Relaxed structures: P6/mmm SrPd5(10-10) on P-31m Ta2N(0001)

2 cells of SrPd5(10-10) on 2 of Ta2N(0001), with [1-210] along [11-20]; the film is strained by +4.1% and −2.0% in the plane and −0.8% along its normal. The learned potential PET-MAD placed the film on the substrate, for up to three pairs of terminations. DFT then relaxed up to 6 Å on each side of the interface, with the rest of the substrate held and the rest of the film rigid, and the same atoms of each slab alone.

The interface (18 N, 30 Pd, 6 Sr and 36 Ta atoms), relaxed in r2SCAN+rVV10:
90
Lattice="5.2791 0 0 0 9.1437 0 0 0 40.32" pbc="T T F"
N 2.641 1.526 6.621
N 0.004 3.047 6.619
N 0.001 6.098 6.621
N 2.643 7.619 6.619
Ta 1.799 0.001 7.567
Ta 4.38 1.562 7.568
Ta 1.743 3.018 7.566
Ta 4.439 4.573 7.567
Ta 1.741 6.134 7.568
Ta 4.382 7.59 7.566
N 0.003 0.003 8.799
N 2.643 4.575 8.799
Ta 0.882 1.527 9.986
Ta 3.521 3.045 9.982
Ta 0.879 4.571 9.983
Ta 3.522 6.098 9.986
Ta 0.881 7.616 9.982
Ta 3.519 9.142 9.983
N 2.64 1.526 11.223
N 0 3.049 11.222
N 0.001 6.098 11.223
N 2.639 7.621 11.222
Ta 1.76 0 12.475
Ta 4.399 1.524 12.475
Ta 1.76 3.048 12.475
Ta 4.399 4.572 12.475
Ta 1.76 6.096 12.475
Ta 4.399 7.62 12.475
N 0 0 13.688
N 2.64 4.572 13.688
Ta 3.525 0.017 14.908
Ta 0.884 1.531 14.89
Ta 3.518 3.048 14.895
Ta 0.879 4.581 14.892
Ta 3.514 6.113 14.887
Ta 0.887 7.634 14.901
N 5.265 3.041 16.128
N 5.272 6.104 16.132
N 2.656 1.524 16.156
N 2.627 7.638 16.16
Ta 4.364 4.572 17.348
Ta 1.765 0.032 17.442
Ta 4.431 1.544 17.439
Ta 1.744 3.048 17.354
Ta 1.741 6.097 17.392
Ta 4.412 7.635 17.363
N 0.016 0.001 18.64
N 2.604 4.569 18.591
Ta 3.379 2.92 19.7
Ta 3.655 6.116 19.681
Ta 3.448 9.016 19.736
Ta 0.791 4.528 19.814
Ta 0.93 7.536 19.831
Ta 0.781 1.437 20.15
Pd 3.313 1.338 21.825
Pd 4.652 3.573 21.939
Pd 1.949 3.548 22.021
Pd 3.222 5.852 22.023
Pd 4.659 8.204 21.972
Pd 1.992 8.242 22.091
Pd 0.619 5.897 22.173
Pd 0.654 1.353 22.905
Pd 0.618 3.77 24.436
Pd 0.602 8.247 24.464
Sr 3.27 1.5 24.722
Sr 3.257 6.072 24.729
Pd 0.624 1.44 26.045
Pd 0.615 6.008 26.125
Pd 1.937 3.731 26.847
Pd 1.937 8.303 26.847
Pd 4.578 3.729 26.85
Pd 4.578 8.301 26.85
Pd 3.255 1.445 27.619
Pd 3.255 6.017 27.619
Sr 0.616 1.456 29.136
Pd 3.257 3.731 29.148
Sr 0.616 6.028 29.136
Pd 3.257 8.303 29.148
Pd 3.255 1.445 30.654
Pd 3.255 6.017 30.654
Pd 1.937 3.731 31.451
Pd 4.575 3.732 31.454
Pd 1.937 8.303 31.451
Pd 4.575 8.303 31.454
Pd 0.617 1.445 32.206
Pd 0.617 6.017 32.206
Sr 3.259 1.45 33.639
Sr 3.259 6.022 33.639
Pd 0.618 3.733 33.747
Pd 0.618 8.305 33.747

The strained slab of P6/mmm SrPd5(10-10) alone (30 Pd and 6 Sr atoms), relaxed in r2SCAN+rVV10:
36
Lattice="5.2791 0 0 0 9.1437 0 0 0 25.6" pbc="T T F"
Pd 3.207 1.426 6.799
Pd 3.208 5.998 6.799
Pd 1.904 3.712 7.337
Pd 4.509 3.712 7.338
Pd 1.904 8.285 7.337
Pd 4.509 8.284 7.339
Pd 0.567 1.426 7.88
Pd 0.568 5.998 7.873
Sr 3.208 1.437 9.65
Pd 0.569 3.716 9.619
Sr 3.209 6.008 9.649
Pd 0.569 8.285 9.619
Pd 0.569 1.429 11.159
Pd 0.57 6.001 11.161
Pd 1.891 3.716 11.913
Pd 4.532 3.715 11.916
Pd 1.891 8.288 11.913
Pd 4.532 8.287 11.916
Pd 3.209 1.431 12.685
Pd 3.209 6.003 12.685
Sr 0.57 1.442 14.202
Pd 3.211 3.717 14.214
Sr 0.57 6.014 14.202
Pd 3.211 8.289 14.214
Pd 3.209 1.431 15.72
Pd 3.209 6.002 15.72
Pd 1.891 3.716 16.517
Pd 4.529 3.717 16.52
Pd 1.891 8.288 16.517
Pd 4.529 8.289 16.52
Pd 0.571 1.431 17.272
Pd 0.571 6.003 17.272
Sr 3.213 1.436 18.705
Sr 3.213 6.008 18.705
Pd 0.571 3.719 18.813
Pd 0.571 8.291 18.813
